Relaxed structures: Pnma CaTiO3(100) on F-43m ZnTe(110)

2 cells of CaTiO3(100) on 3 of ZnTe(110), with [010] along [1-1-2]; the film is strained by −1.7% and −2.2% in the plane and +1.5% along its normal. The learned potential PET-MAD placed the film on the substrate, for up to three pairs of terminations. DFT then relaxed up to 6 Å on each side of the interface, with the rest of the substrate held and the rest of the film rigid, and the same atoms of each slab alone.

The interface (28 Ca, 84 O, 27 Te, 28 Ti and 27 Zn atoms), relaxed in r2SCAN+rVV10:
194
Lattice="4.303 6.0853 0 -8.606 6.0853 0 0 0 51.2" pbc="T T F"
Te -2.155 4.4 6.625
Te 2.148 4.4 6.625
Te -2.155 10.485 6.625
Zn -4.308 5.62 7.354
Zn -0.005 5.62 7.354
Zn -4.308 11.705 7.354
Zn -2.153 3.059 8.886
Zn 2.15 3.059 8.886
Zn -2.153 9.144 8.886
Te -0.003 1.528 8.991
Te -4.306 7.613 8.991
Te -0.003 7.614 8.991
Te -2.151 4.547 11.094
Te 2.152 4.547 11.094
Zn -4.302 6.075 11.138
Zn 0.001 6.075 11.138
Te -2.151 10.633 11.094
Zn -4.302 12.16 11.138
Te 0 1.521 13.261
Zn -2.151 3.043 13.261
Zn 2.151 3.043 13.261
Te -4.303 7.607 13.261
Te 0 7.607 13.261
Zn -2.151 9.128 13.261
Zn 0 0 15.412
Te -6.454 4.564 15.412
Te -2.151 4.564 15.412
Te 2.151 4.564 15.412
Zn -4.303 6.085 15.412
Zn 0 6.085 15.412
Te 0 1.521 17.564
Zn -2.151 3.043 17.564
Zn 2.151 3.043 17.564
Te -4.303 7.607 17.564
Te 0 7.607 17.564
Zn -2.151 9.128 17.564
Zn -0.003 0.053 19.73
Te -2.161 4.553 19.74
Te 2.16 4.605 19.678
Zn -4.311 6.06 19.706
Zn -0.006 6.101 19.749
Te -2.168 10.649 19.664
Zn -2.079 8.966 21.67
Te -0.045 1.709 21.837
Te -4.302 7.588 21.845
Zn -6.366 9.134 21.764
Zn -2.321 3.174 21.997
Te 0.05 7.477 22.005
Zn -4.244 11.772 23.258
Te -2.105 10.511 23.713
Te 2.342 4.355 24.048
Te -2.375 4.76 24.11
Zn 0.107 5.756 24.137
Zn -4.593 6.22 24.089
O 0.749 6.153 25.987
O -5.25 6.402 26.014
O -0.853 3.071 26.239
O -3.349 8.944 26.223
Ca -5.669 4.06 26.738
Ca 2.903 7.008 26.716
Ti -2.18 3.905 27.023
O -7.685 5.476 26.968
O -1.695 5.79 27.012
O -6.046 8.84 26.962
O -3.35 2.427 27.082
Ti -6.555 7.059 27.148
Ti -4.474 9.924 27.102
Ca 0.839 4.087 27.346
Ti -0.28 6.97 27.261
Ca -3.494 7.02 27.401
O 0.4 1.644 28.23
O -3.946 4.731 28.231
O 2.839 5.235 28.194
O -1.437 8.28 28.199
O -5.721 6.7 28.707
O -1.423 3.671 28.761
O 0.4 6.256 28.758
O -3.921 9.334 28.776
Ca -3.517 2.586 29.544
Ca -7.875 5.606 29.521
O 1.139 3.801 29.732
Ti -0.253 2.471 29.804
Ti -4.531 5.481 29.83
O -3.174 6.853 29.751
Ti 1.952 5.524 29.852
Ti -2.394 8.598 29.867
O -1.712 1.241 29.987
O -6.034 4.303 29.992
Ca -1.292 5.495 30.178
Ca -5.604 8.535 30.174
O 0.805 1.361 30.995
O -3.503 4.401 30.998
O 3.336 4.919 30.987
O -0.972 7.978 30.983
O -0.989 3.406 31.474
O 0.804 5.927 31.468
O -5.289 6.454 31.467
O -3.493 8.966 31.474
Ca -1.289 0.954 32.347
Ca -5.592 3.996 32.347
O -1.683 5.795 32.5
O -5.986 8.837 32.5
Ti -2.409 4.027 32.614
Ti -6.712 7.069 32.614
Ti -0.259 7.069 32.614
Ti -4.562 10.112 32.614
O -3.138 2.259 32.728
O -7.441 5.302 32.728
Ca 0.771 4.058 32.878
Ca -3.531 7.101 32.878
O 0.456 1.618 33.775
O -3.847 4.661 33.775
O 2.966 5.17 33.774
O -1.337 8.212 33.774
O -1.334 3.646 34.215
O 0.456 6.182 34.215
O -5.637 6.689 34.215
O -3.847 9.225 34.215
Ca -3.533 2.537 35.112
Ca -7.836 5.58 35.112
O 1.164 3.781 35.263
O -3.139 6.824 35.263
Ti -0.258 2.505 35.376
Ti -4.561 5.548 35.376
Ti 1.894 5.55 35.374
Ti -2.409 8.592 35.374
O -1.683 1.231 35.49
O -5.986 4.274 35.49
Ca -1.289 5.517 35.641
Ca -5.592 8.56 35.641
O 0.818 1.362 36.537
O -3.486 4.405 36.537
O 3.329 4.913 36.536
O -0.974 7.956 36.536
O -0.974 3.392 36.98
O 0.816 5.929 36.978
O -5.277 6.435 36.98
O -3.487 8.971 36.978
Ca -1.289 0.954 37.873
Ca -5.592 3.996 37.873
O -1.683 5.795 38.026
O -5.986 8.837 38.026
Ti -2.409 4.027 38.14
Ti -6.712 7.069 38.14
Ti -0.259 7.069 38.139
Ti -4.562 10.112 38.139
O -3.138 2.259 38.254
O -7.441 5.302 38.254
Ca 0.771 4.058 38.404
Ca -3.531 7.101 38.404
O 0.456 1.618 39.3
O -3.847 4.661 39.3
O 2.966 5.17 39.299
O -1.337 8.212 39.299
O -1.33 3.665 39.744
O 0.441 6.172 39.744
O -5.633 6.707 39.744
O -3.861 9.214 39.744
Ca -3.566 2.562 40.588
Ca -7.869 5.604 40.588
O 1.17 3.777 40.804
O -3.133 6.82 40.804
Ti -0.31 2.56 40.923
Ti -4.613 5.602 40.923
Ti 1.825 5.581 40.921
Ti -2.478 8.624 40.921
O -1.661 1.215 41.005
O -5.963 4.258 41.005
Ca -1.284 5.511 41.198
Ca -5.587 8.554 41.198
O 0.901 1.367 42.03
O -3.402 4.409 42.03
O 3.353 4.836 42.03
O -0.95 7.879 42.03
O -0.983 3.321 42.497
O 0.881 5.96 42.496
O -5.286 6.364 42.497
O -3.421 9.002 42.496
Ca -1.424 1.05 43.436
Ca -5.727 4.092 43.436
Ti -2.655 4.117 43.676
Ti -6.958 7.159 43.676
Ti -0.423 7.272 43.675
Ti -4.726 10.315 43.675
Ca 0.701 4.111 43.915
O -1.307 5.531 43.901
Ca -3.602 7.154 43.915
O -5.61 8.573 43.901
O -3.193 2.3 44.016
O -7.496 5.343 44.016
O 0.411 1.92 44.585
O -3.892 4.962 44.585
O 2.67 5.113 44.585
O -1.633 8.156 44.585

The strained slab of Pnma CaTiO3(100) alone (28 Ca, 84 O and 28 Ti atoms), relaxed in r2SCAN+rVV10:
140
Lattice="4.303 6.0853 0 -8.606 6.0853 0 0 0 32" pbc="T T F"
O -0.941 3.108 6.79
O 1.093 5.984 6.79
O -5.243 6.152 6.79
O -3.211 9.026 6.79
O -1.656 5.771 7.355
O -5.959 8.814 7.354
Ca -1.246 0.917 7.464
O -3.505 2.515 7.506
Ca -5.55 3.96 7.464
O -7.807 5.557 7.507
Ti -2.176 3.951 7.699
Ti -0.114 6.868 7.699
Ti -6.479 6.994 7.7
Ti -4.417 9.91 7.7
Ca 0.883 3.976 7.959
Ca -3.419 7.018 7.959
O 0.451 1.697 8.87
O -3.852 4.74 8.87
O 2.887 5.142 8.87
O -1.417 8.185 8.87
O -1.42 3.66 9.344
O 0.412 6.252 9.343
O -5.722 6.703 9.344
O -3.891 9.294 9.344
Ca -3.557 2.551 10.152
Ca -7.86 5.593 10.151
O 1.129 3.801 10.382
O -3.173 6.843 10.382
Ti -0.22 2.454 10.457
Ti -4.523 5.497 10.457
Ti 1.949 5.523 10.457
Ti -2.354 8.565 10.457
O -1.708 1.244 10.562
O -6.011 4.286 10.562
Ca -1.269 5.497 10.794
Ca -5.573 8.54 10.795
O 0.799 1.343 11.619
O -3.504 4.386 11.619
O 3.336 4.932 11.618
O -0.967 7.974 11.619
O -0.986 3.397 12.085
O 0.805 5.929 12.085
O -5.289 6.439 12.085
O -3.498 8.972 12.085
Ca -1.286 0.947 12.968
Ca -5.589 3.989 12.968
O -1.681 5.788 13.12
O -5.984 8.831 13.12
Ti -2.406 4.02 13.235
Ti -6.709 7.063 13.235
Ti -0.257 7.062 13.234
Ti -4.56 10.105 13.234
O -3.136 2.252 13.349
O -7.439 5.295 13.349
Ca 0.774 4.051 13.499
Ca -3.529 7.094 13.499
O 0.459 1.611 14.395
O -3.844 4.654 14.395
O 2.968 5.163 14.394
O -1.335 8.206 14.394
O -1.332 3.639 14.835
O 0.458 6.175 14.835
O -5.635 6.682 14.835
O -3.845 9.218 14.835
Ca -3.531 2.53 15.732
Ca -7.834 5.573 15.732
O 1.167 3.775 15.883
O -3.136 6.817 15.883
Ti -0.256 2.498 15.996
Ti -4.559 5.541 15.996
Ti 1.896 5.543 15.995
Ti -2.407 8.585 15.995
O -1.681 1.224 16.111
O -5.983 4.267 16.111
Ca -1.287 5.51 16.262
Ca -5.59 8.553 16.262
O 0.82 1.355 17.157
O -3.483 4.398 17.157
O 3.332 4.907 17.156
O -0.971 7.949 17.156
O -0.971 3.386 17.601
O 0.818 5.922 17.598
O -5.274 6.428 17.601
O -3.485 8.965 17.598
Ca -1.286 0.947 18.493
Ca -5.589 3.989 18.493
O -1.681 5.788 18.646
O -5.984 8.831 18.646
Ti -2.406 4.02 18.76
Ti -6.709 7.063 18.76
Ti -0.257 7.062 18.76
Ti -4.56 10.105 18.76
O -3.136 2.252 18.874
O -7.439 5.295 18.874
Ca 0.774 4.051 19.024
Ca -3.529 7.094 19.024
O 0.459 1.611 19.921
O -3.844 4.654 19.921
O 2.968 5.163 19.92
O -1.335 8.206 19.92
O -1.327 3.658 20.364
O 0.444 6.165 20.364
O -5.63 6.7 20.364
O -3.859 9.208 20.364
Ca -3.563 2.555 21.208
Ca -7.866 5.598 21.208
O 1.173 3.771 21.425
O -3.13 6.814 21.425
Ti -0.308 2.553 21.543
Ti -4.611 5.596 21.543
Ti 1.827 5.574 21.542
Ti -2.476 8.617 21.542
O -1.658 1.209 21.626
O -5.961 4.251 21.626
Ca -1.281 5.505 21.819
Ca -5.584 8.547 21.819
O 0.903 1.36 22.65
O -3.4 4.402 22.65
O 3.355 4.83 22.65
O -0.948 7.872 22.65
O -0.981 3.314 23.118
O 0.884 5.953 23.117
O -5.284 6.357 23.118
O -3.419 8.996 23.117
Ca -1.422 1.043 24.056
Ca -5.725 4.086 24.056
Ti -2.652 4.11 24.296
Ti -6.955 7.153 24.296
Ti -0.421 7.266 24.295
Ti -4.724 10.308 24.295
Ca 0.703 4.104 24.535
O -1.304 5.524 24.521
Ca -3.6 7.147 24.535
O -5.607 8.567 24.521
O -3.19 2.293 24.637
O -7.493 5.336 24.637
O 0.413 1.913 25.206
O -3.89 4.955 25.206
O 2.672 5.107 25.205
O -1.631 8.149 25.205
